Relaxed point defects in Li2TaNbO6 (R3)

Each is one defect in a periodic cell, named by the atoms that it adds and removes. Nearby atoms may have rearranged, and its site needn't be the most stable one. Unless it was free, the lattice is the bulk crystal's, which may come from another functional.

One interstitial Nb atom (Li16Nb9O48Ta8, charge +5), loosely relaxed in HSE06:
81
Lattice="-5.1363 -8.8963 0 -10.2726 0 0 -5.1363 -2.9654 -9.2268" pbc="T T T"
Nb -7.745 -7.382 -9.214
Ta -17.979 -10.485 -8.555
Li -15.392 -8.833 -8.59
Ta -15.327 -5.786 -8.58
Ta -12.883 -10.338 -8.52
Ta -10.444 -5.84 -8.535
O -16.487 -7.243 -7.752
O -8.317 -8.745 -7.737
O -8.633 -6.181 -7.731
O -11.234 -10.537 -7.616
O -16.33 -10.434 -7.614
O -13.631 -8.817 -7.614
O -11.323 -7.221 -7.62
O -13.791 -6.088 -7.6
O -5.81 -4.356 -7.632
O -10.977 -4.348 -7.586
O -13.846 -2.788 -7.583
O -8.759 -2.765 -7.626
Li -10.305 -8.846 -7.065
Li -7.734 -4.407 -7.076
Li -12.866 -4.418 -6.852
Li -15.434 -8.922 -6.516
Nb -12.913 -7.38 -6.211
Nb -10.282 -2.931 -6.201
Nb -5.161 -2.896 -6.236
Nb -7.723 -7.37 -6.108
O -9.651 -10.257 -5.317
O -17.004 -8.709 -5.256
O -11.881 -8.71 -5.295
O -14.544 -7.613 -5.264
O -9.395 -7.556 -5.313
O -12.274 -5.846 -5.313
O -7.043 -5.821 -5.333
O -14.448 -4.224 -5.295
O -9.279 -4.247 -5.298
O -11.948 -3.145 -5.325
O -6.825 -3.098 -5.301
O -14.807 -10.284 -5.232
Li -10.357 -5.853 -4.85
Li -7.741 -10.385 -4.691
Li -12.889 -10.32 -4.691
Li -15.395 -5.89 -4.679
Ta -10.375 -8.862 -3.995
Ta -12.909 -4.393 -3.952
Ta -7.645 -4.316 -3.993
Ta -15.419 -8.922 -3.861
O -8.634 -5.769 -3.07
O -8.689 -9.025 -3.004
O -5.842 -7.351 -2.97
O -10.966 -7.332 -3.01
O -13.869 -5.702 -2.978
O -11.223 -4.607 -3.035
O -6.078 -4.601 -2.984
O -8.369 -2.885 -2.988
O -3.233 -2.867 -3.003
O -6.164 -1.285 -2.997
O -13.78 -9.044 -2.949
O -11.291 -1.297 -2.923
Li -12.87 -7.338 -2.4
Li -10.31 -2.927 -2.399
Li -5.141 -2.937 -2.387
Li -7.719 -7.395 -2.318
Nb -10.119 -5.858 -1.92
Nb -5.236 -6.017 -1.697
Nb -7.707 -1.446 -1.667
Nb -2.724 -1.308 -1.716
O -12.196 -8.796 -0.679
O -7.141 -8.78 -0.691
O -14.405 -7.172 -0.663
O -9.339 -7.124 -0.672
O -6.808 -6.085 -0.667
O -11.967 -5.975 -0.652
O -9.717 -4.396 -0.687
O -4.403 -4.356 -0.674
O -11.958 -2.865 -0.654
O -6.72 -2.786 -0.689
O -9.394 -1.659 -0.713
O -4.254 -1.679 -0.679
Li -10.239 -8.821 -0.034
Li -5.232 -8.826 -0.033
Li -7.741 -4.44 -0.042

One interstitial Nb atom (Li16Nb9O48Ta8, charge +4, atomic moments summing to 0.9 μB), loosely relaxed in HSE06:
81
Lattice="-5.1363 -8.8963 0 -10.2726 0 0 -5.1363 -2.9654 -9.2268" pbc="T T T"
Nb -7.716 -7.339 -9.177
Ta -17.97 -10.467 -8.577
Li -15.389 -8.856 -8.579
Ta -15.316 -5.8 -8.573
Ta -12.881 -10.333 -8.526
Ta -10.436 -5.855 -8.549
O -8.329 -8.759 -7.736
O -16.399 -7.258 -7.712
O -8.668 -6.14 -7.689
O -11.235 -10.538 -7.615
O -16.328 -10.444 -7.612
O -13.629 -8.814 -7.619
O -11.32 -7.232 -7.623
O -13.759 -6.074 -7.603
O -10.979 -4.352 -7.603
O -5.803 -4.362 -7.623
O -13.848 -2.78 -7.589
O -8.755 -2.763 -7.629
Li -10.295 -8.855 -7.058
Li -7.739 -4.396 -7.059
Li -12.856 -4.404 -6.861
Li -15.423 -8.907 -6.512
Nb -12.898 -7.374 -6.214
Nb -10.289 -2.923 -6.208
Nb -5.162 -2.909 -6.24
Nb -7.714 -7.368 -6.138
O -9.647 -10.266 -5.318
O -16.999 -8.704 -5.259
O -11.872 -8.714 -5.307
O -14.531 -7.612 -5.269
O -9.383 -7.569 -5.316
O -12.26 -5.845 -5.307
O -7.053 -5.826 -5.327
O -14.447 -4.233 -5.293
O -9.288 -4.25 -5.309
O -11.954 -3.149 -5.325
O -6.828 -3.109 -5.309
O -14.816 -10.285 -5.24
Li -10.34 -5.863 -4.836
Li -18.005 -10.382 -4.689
Li -12.895 -10.324 -4.692
Li -5.132 -5.897 -4.647
Ta -10.364 -8.875 -3.998
Ta -7.667 -4.327 -3.988
Ta -15.428 -8.891 -3.853
Ta -12.915 -4.393 -3.94
O -8.676 -5.753 -3.063
O -13.777 -9.046 -2.96
O -8.686 -9.018 -3.008
O -10.973 -7.34 -3.032
O -5.83 -7.336 -2.979
O -13.876 -5.717 -2.999
O -11.233 -4.596 -3.026
O -6.099 -4.61 -3.001
O -8.379 -2.879 -2.999
O -3.24 -2.858 -3.009
O -6.161 -1.294 -3.006
O -11.295 -1.29 -2.931
Li -12.878 -7.34 -2.391
Li -5.146 -2.958 -2.387
Li -10.315 -2.921 -2.394
Li -7.711 -7.365 -2.329
Nb -10.178 -5.873 -1.888
Nb -7.709 -1.448 -1.668
Nb -2.714 -1.311 -1.703
Nb -5.208 -5.967 -1.649
O -12.19 -8.811 -0.683
O -7.137 -8.772 -0.692
O -14.414 -7.206 -0.673
O -9.34 -7.133 -0.667
O -11.947 -6.051 -0.66
O -6.822 -6.093 -0.672
O -9.725 -4.391 -0.689
O -4.478 -4.351 -0.726
O -6.737 -2.79 -0.695
O -9.388 -1.659 -0.711
O -4.261 -1.672 -0.687
O -11.945 -2.785 -0.632
Li -7.746 -4.447 -0.051
Li -10.243 -8.829 -0.026
Li -5.224 -8.832 -0.035

One interstitial Nb atom (Li16Nb9O48Ta8, charge +3), loosely relaxed in HSE06:
81
Lattice="-5.1363 -8.8963 0 -10.2726 0 0 -5.1363 -2.9654 -9.2268" pbc="T T T"
Li -20.455 -11.841 -9.208
Li -17.869 -7.415 -9.206
Li -12.752 -7.412 -8.807
Ta -18.023 -10.347 -8.609
Ta -12.796 -10.338 -8.551
Ta -15.343 -5.965 -8.537
Ta -10.191 -5.927 -8.395
O -16.313 -10.562 -7.65
O -10.933 -4.37 -7.673
O -5.703 -4.421 -7.66
O -8.68 -2.768 -7.659
O -11.158 -10.562 -7.643
O -13.437 -8.837 -7.559
O -8.312 -8.841 -7.616
O -16.367 -7.277 -7.629
O -13.711 -6.169 -7.577
O -13.817 -2.805 -7.649
O -11.214 -7.243 -7.534
O -8.56 -6.075 -7.522
Li -12.843 -4.447 -7.072
Li -7.615 -4.371 -7.148
Li -15.388 -8.897 -7.035
Li -10.223 -8.917 -6.959
Nb -5.071 -2.965 -6.267
Nb -10.324 -2.853 -6.324
Nb -7.643 -7.454 -6.224
Nb -12.831 -7.477 -6.15
O -9.344 -4.327 -5.405
O -6.795 -3.192 -5.413
O -14.724 -10.334 -5.315
O -9.599 -10.338 -5.311
O -16.913 -8.772 -5.284
O -9.289 -7.681 -5.267
O -12.12 -5.9 -5.274
O -6.998 -5.919 -5.302
O -14.368 -4.276 -5.312
O -11.918 -3.147 -5.301
O -11.811 -8.766 -5.231
O -14.465 -7.61 -5.231
Li -7.674 -1.519 -4.684
Li -17.961 -10.385 -4.639
Li -10.23 -6.018 -4.61
Li -15.387 -5.887 -4.649
Ta -7.846 -4.428 -4.229
Ta -12.72 -4.527 -4.038
Ta -15.396 -8.903 -3.944
Ta -10.198 -8.923 -3.928
O -6.16 -4.642 -3.088
O -13.689 -9.145 -3.033
O -8.569 -9.133 -2.984
O -5.762 -7.455 -2.959
O -10.869 -7.416 -2.993
O -13.863 -5.686 -3.043
O -8.68 -5.718 -3.034
O -11.178 -4.656 -2.987
O -8.293 -2.993 -3.027
O -3.25 -2.939 -2.998
O -5.996 -1.49 -3.003
O -11.234 -1.38 -3.004
Li -7.717 -7.38 -2.464
Li -10.224 -3.008 -2.375
Li -12.84 -7.362 -2.341
Nb -4.988 -3.258 -2.143
Nb -5.16 -5.912 -1.678
Li -7.783 -4.48 -1.682
Nb -7.703 -1.405 -1.678
Nb -10.24 -5.965 -1.613
Nb -2.395 -1.413 -1.594
O -6.575 -2.928 -0.812
O -12.126 -8.877 -0.703
O -6.969 -8.817 -0.658
O -14.306 -7.275 -0.727
O -9.201 -7.267 -0.711
O -11.876 -6.134 -0.696
O -6.825 -5.981 -0.687
O -9.495 -4.428 -0.697
O -11.755 -2.81 -0.692
O -4.161 -1.781 -0.741
O -9.245 -1.746 -0.686
O -4.378 -4.384 -0.545
Li -10.221 -8.907 -0.049

One interstitial Nb atom (Li16Nb9O48Ta8, charge +2, atomic moments summing to 0.9 μB), loosely relaxed in HSE06:
81
Lattice="-5.1363 -8.8963 0 -10.2726 0 0 -5.1363 -2.9654 -9.2268" pbc="T T T"
Li -17.872 -7.437 -9.17
Li -12.753 -7.411 -8.809
Ta -18.025 -10.363 -8.612
Ta -12.768 -10.383 -8.602
Ta -15.357 -5.961 -8.544
Ta -10.2 -5.911 -8.385
O -16.314 -10.562 -7.65
O -11.146 -10.567 -7.654
O -5.721 -4.423 -7.666
O -8.681 -2.756 -7.652
O -13.424 -8.848 -7.58
O -8.306 -8.848 -7.611
O -16.37 -7.285 -7.629
O -13.731 -6.171 -7.592
O -10.955 -4.376 -7.621
O -13.812 -2.815 -7.648
O -11.226 -7.244 -7.534
O -8.573 -6.078 -7.503
Li -7.63 -4.369 -7.15
Li -15.37 -8.907 -7.037
Li -10.222 -8.914 -6.97
Li -12.844 -4.466 -7.041
Nb -5.072 -2.968 -6.275
Nb -10.303 -2.859 -6.323
Nb -12.839 -7.509 -6.174
Nb -7.64 -7.462 -6.221
O -9.309 -4.309 -5.389
O -6.787 -3.179 -5.416
O -14.731 -10.319 -5.312
O -9.601 -10.342 -5.314
O -16.924 -8.773 -5.267
O -9.296 -7.676 -5.274
O -12.125 -5.911 -5.3
O -6.985 -5.922 -5.305
O -14.368 -4.292 -5.333
O -11.903 -3.157 -5.313
O -11.817 -8.785 -5.23
O -14.467 -7.601 -5.248
Li -7.691 -1.527 -4.669
Li -10.234 -5.998 -4.641
Li -15.371 -5.91 -4.639
Li -12.826 -1.512 -4.638
Ta -7.796 -4.437 -4.207
Ta -12.722 -4.536 -4.056
Ta -15.393 -8.906 -3.916
Ta -10.207 -8.917 -3.933
O -6.118 -4.599 -3.089
O -3.212 -2.934 -3.09
O -13.671 -9.139 -3.027
O -8.581 -9.142 -2.996
O -10.869 -7.406 -3.002
O -5.746 -7.416 -2.971
O -13.83 -5.716 -3.04
O -8.65 -5.717 -3.027
O -11.165 -4.66 -3.013
O -8.287 -2.982 -3.033
O -5.977 -1.472 -2.965
O -11.182 -1.348 -2.965
Li -12.838 -7.371 -2.355
Li -7.689 -7.419 -2.423
Li -10.223 -3.001 -2.39
Nb -4.936 -3.174 -2.083
Nb -5.14 -5.864 -1.696
Li -7.76 -4.476 -1.672
Nb -7.71 -1.431 -1.663
Nb -10.244 -5.954 -1.626
Nb -2.479 -1.505 -1.626
O -6.632 -2.942 -0.786
O -12.137 -8.884 -0.693
O -7.009 -8.814 -0.679
O -14.316 -7.254 -0.718
O -9.221 -7.252 -0.713
O -11.874 -6.133 -0.698
O -6.812 -5.976 -0.701
O -9.499 -4.415 -0.712
O -11.791 -2.849 -0.691
O -9.28 -1.732 -0.696
O -4.228 -1.705 -0.631
O -4.361 -4.369 -0.523
Li -15.368 -8.881 -0.04
Li -10.231 -8.884 -0.037

One interstitial Nb atom (Li16Nb9O48Ta8, charge +1), loosely relaxed in HSE06:
81
Lattice="-5.1363 -8.8963 0 -10.2726 0 0 -5.1363 -2.9654 -9.2268" pbc="T T T"
Li -10.248 -2.983 -9.21
Ta -17.985 -10.275 -8.699
Li -12.943 -7.413 -8.6
Ta -12.832 -10.395 -8.458
Ta -10.289 -5.963 -8.539
Ta -15.387 -5.922 -8.505
O -10.945 -4.424 -7.657
O -16.333 -10.597 -7.607
O -11.157 -10.566 -7.627
O -8.362 -8.837 -7.607
O -16.407 -7.261 -7.635
O -11.304 -7.251 -7.556
O -8.662 -6.156 -7.617
O -5.754 -4.383 -7.609
O -13.789 -2.794 -7.612
O -8.711 -2.848 -7.608
O -13.481 -8.887 -7.492
O -13.784 -6.135 -7.479
Li -7.697 -4.473 -7.267
Li -15.409 -8.889 -7.016
Li -10.288 -8.896 -6.971
Li -12.807 -4.452 -6.956
Nb -7.722 -7.486 -6.265
Nb -10.343 -2.888 -6.292
Nb -4.95 -2.941 -6.3
Nb -12.816 -7.402 -6.072
O -6.966 -5.886 -5.413
O -9.282 -4.311 -5.381
O -6.76 -3.053 -5.395
O -14.776 -10.333 -5.27
O -9.586 -10.31 -5.286
O -16.963 -8.754 -5.286
O -9.328 -7.634 -5.28
O -14.354 -4.275 -5.277
O -11.916 -3.195 -5.284
O -11.819 -8.762 -5.232
O -14.486 -7.61 -5.217
O -12.123 -5.882 -5.223
Li -15.336 -5.905 -4.672
Li -12.834 -10.347 -4.636
Li -10.214 -5.938 -4.608
Li -2.571 -1.505 -4.551
Ta -7.635 -4.386 -4.379
Ta -15.447 -8.905 -3.926
Ta -10.252 -8.922 -3.899
Ta -12.766 -4.442 -3.876
O -8.618 -5.812 -3.139
O -5.998 -4.562 -3.134
O -13.766 -9.115 -2.99
O -8.613 -9.142 -2.971
O -10.885 -7.397 -2.994
O -5.823 -7.379 -2.988
O -13.779 -5.786 -3.011
O -8.37 -3.009 -2.988
O -3.17 -2.925 -2.972
O -6.132 -1.353 -2.983
O -11.27 -1.319 -2.97
O -11.133 -4.633 -2.946
Li -12.789 -7.349 -2.37
Li -10.289 -2.93 -2.355
Li -5.055 -2.921 -2.414
Li -7.671 -7.595 -2.297
Nb -7.657 -4.618 -1.775
Nb -10.091 -5.974 -1.668
Nb -5.15 -5.862 -1.742
Nb -2.565 -1.495 -1.56
Nb -7.735 -1.392 -1.641
O -12.148 -8.873 -0.672
O -7.052 -8.853 -0.652
O -14.367 -7.258 -0.676
O -9.223 -7.324 -0.655
O -4.528 -4.387 -0.697
O -6.819 -2.946 -0.713
O -9.338 -1.678 -0.669
O -4.242 -1.725 -0.683
O -11.847 -6.131 -0.616
O -6.871 -6.107 -0.572
O -9.457 -4.331 -0.586
O -11.808 -2.81 -0.646
Li -5.126 -8.843 -0.015
Li -12.784 -4.45 -0.036

One interstitial Nb atom (Li16Nb9O48Ta8, atomic moments summing to 0.9 μB), loosely relaxed in HSE06:
81
Lattice="-5.1363 -8.8963 0 -10.2726 0 0 -5.1363 -2.9654 -9.2268" pbc="T T T"
Li -10.283 -2.981 -9.224
Ta -17.971 -10.337 -8.764
Li -12.893 -7.424 -8.611
Ta -12.83 -10.38 -8.475
Ta -10.283 -5.954 -8.514
Ta -15.381 -5.93 -8.5
O -16.326 -10.601 -7.608
O -11.164 -10.556 -7.622
O -8.33 -8.859 -7.612
O -16.381 -7.275 -7.63
O -8.628 -6.16 -7.613
O -10.938 -4.424 -7.634
O -5.755 -4.387 -7.612
O -13.81 -2.793 -7.61
O -8.706 -2.832 -7.608
O -13.482 -8.877 -7.493
O -11.274 -7.262 -7.523
O -13.764 -6.133 -7.488
Li -7.692 -4.465 -7.245
Li -15.413 -8.9 -6.999
Li -10.253 -8.906 -6.972
Li -12.809 -4.436 -6.964
Nb -7.726 -7.523 -6.286
Nb -10.338 -2.869 -6.289
Nb -4.966 -2.946 -6.294
Nb -12.816 -7.409 -6.072
O -6.963 -5.911 -5.409
O -9.3 -4.328 -5.391
O -6.769 -3.086 -5.413
O -14.775 -10.319 -5.272
O -9.591 -10.319 -5.278
O -16.956 -8.758 -5.282
O -9.338 -7.659 -5.289
O -14.348 -4.279 -5.279
O -11.917 -3.186 -5.282
O -11.837 -8.774 -5.219
O -14.49 -7.594 -5.222
O -12.124 -5.888 -5.216
Li -12.845 -10.381 -4.629
Li -10.215 -5.961 -4.614
Li -15.35 -5.897 -4.645
Li -2.556 -1.497 -4.552
Ta -7.658 -4.429 -4.383
Ta -15.426 -8.877 -3.902
Ta -10.26 -8.93 -3.893
Ta -12.774 -4.443 -3.878
O -8.594 -5.855 -3.139
O -5.993 -4.514 -3.137
O -8.424 -2.974 -3.078
O -13.774 -9.073 -2.99
O -8.62 -9.137 -2.962
O -10.886 -7.396 -3.002
O -5.83 -7.347 -2.989
O -13.794 -5.768 -3.006
O -11.128 -4.633 -2.956
O -3.159 -2.92 -2.968
O -6.125 -1.376 -2.984
O -11.269 -1.303 -2.966
Li -12.807 -7.375 -2.366
Li -10.321 -2.915 -2.366
Li -5.031 -2.92 -2.386
Li -7.684 -7.547 -2.327
Nb -7.674 -4.517 -1.795
Nb -10.086 -5.962 -1.681
Nb -5.184 -5.819 -1.721
Nb -7.762 -1.507 -1.677
Nb -2.554 -1.485 -1.553
O -12.178 -8.874 -0.664
O -9.232 -7.315 -0.659
O -14.399 -7.234 -0.663
O -4.486 -4.38 -0.684
O -9.364 -1.694 -0.676
O -4.219 -1.711 -0.661
O -7.04 -8.843 -0.647
O -11.851 -6.13 -0.635
O -6.907 -6.085 -0.587
O -9.465 -4.323 -0.587
O -6.726 -2.963 -0.634
O -11.814 -2.814 -0.641
Li -5.115 -8.848 -0.012
Li -12.796 -4.466 -0.034

One interstitial Nb atom (Li16Nb9O48Ta8, charge -1), loosely relaxed in HSE06:
81
Lattice="-5.1363 -8.8963 0 -10.2726 0 0 -5.1363 -2.9654 -9.2268" pbc="T T T"
Ta -17.956 -10.378 -8.817
Li -12.826 -7.415 -8.618
Ta -12.833 -10.363 -8.491
Ta -15.368 -5.935 -8.494
Ta -10.27 -5.946 -8.491
O -16.325 -10.599 -7.609
O -11.17 -10.549 -7.619
O -8.308 -8.858 -7.614
O -16.364 -7.276 -7.622
O -8.602 -6.152 -7.604
O -10.937 -4.421 -7.621
O -5.754 -4.386 -7.611
O -13.82 -2.783 -7.604
O -8.703 -2.817 -7.607
O -13.48 -8.863 -7.488
O -11.243 -7.266 -7.489
O -13.748 -6.122 -7.483
Li -7.683 -4.452 -7.223
Li -15.422 -8.907 -6.988
Li -10.221 -8.918 -6.989
Li -12.812 -4.418 -6.972
Nb -7.73 -7.538 -6.297
Nb -10.334 -2.859 -6.297
Nb -4.983 -2.947 -6.301
Nb -12.821 -7.415 -6.073
O -6.962 -5.921 -5.41
O -9.317 -4.343 -5.41
O -6.777 -3.099 -5.421
O -14.781 -10.306 -5.283
O -9.598 -10.324 -5.274
O -16.956 -8.758 -5.275
O -9.343 -7.676 -5.289
O -14.347 -4.274 -5.281
O -11.916 -3.179 -5.283
O -11.86 -8.781 -5.2
O -14.493 -7.578 -5.215
O -12.122 -5.894 -5.209
Li -10.219 -5.984 -4.623
Li -15.371 -5.884 -4.618
Li -7.737 -1.503 -4.624
Li -2.551 -1.49 -4.545
Ta -7.686 -4.45 -4.385
Ta -15.417 -8.862 -3.883
Ta -10.269 -8.936 -3.887
Ta -12.785 -4.445 -3.885
O -8.488 -2.968 -3.151
O -8.554 -5.893 -3.146
O -6.005 -4.484 -3.146
O -13.777 -9.091 -2.993
O -8.628 -9.137 -2.955
O -10.887 -7.397 -3.004
O -5.825 -7.335 -2.978
O -13.805 -5.757 -3.005
O -11.126 -4.63 -2.964
O -3.156 -2.919 -2.966
O -6.119 -1.395 -2.975
O -11.276 -1.297 -2.965
Li -7.696 -7.516 -2.365
Li -12.815 -7.416 -2.385
Li -10.338 -2.91 -2.37
Li -5.025 -2.92 -2.389
Nb -7.69 -4.451 -1.789
Nb -10.067 -5.929 -1.707
Nb -5.213 -5.772 -1.703
Nb -7.773 -1.645 -1.707
Nb -2.548 -1.482 -1.545
O -12.187 -8.897 -0.651
O -9.231 -7.302 -0.668
O -14.416 -7.218 -0.655
O -4.449 -4.369 -0.671
O -9.381 -1.692 -0.678
O -7.033 -8.845 -0.64
O -11.844 -6.126 -0.642
O -6.921 -6.068 -0.584
O -9.466 -4.318 -0.569
O -6.683 -2.983 -0.575
O -11.815 -2.816 -0.64
O -4.208 -1.699 -0.647
Li -15.375 -8.855 -0.025
Li -12.785 -4.489 -0.012
Li -5.166 -0.01 -0.026
